Relaxed surfaces of Ta3C2Au2 (R-3m)

Miller indices refer to the conventional cell with roughly a = 3.1 Å, c = 35.6 Å. A slab's termination, or an adsorbate's site, needn't be the most stable one. Unless it was free, the lattice is the bulk crystal's, which may come from another functional.

A (0001) slab (2 Au, 2 C and 3 Ta atoms), relaxed in r2SCAN:
7
Lattice="3.1891 0 0 -1.5946 2.7619 0 0 0 24.0362" pbc="T T F"
Au 0 0 7.47
Ta 0 1.841 9.584
C 1.595 0.921 10.689
Ta 0 0 12.018
C 0 1.841 13.348
Ta 1.595 0.921 14.452
Au 0 0 16.566
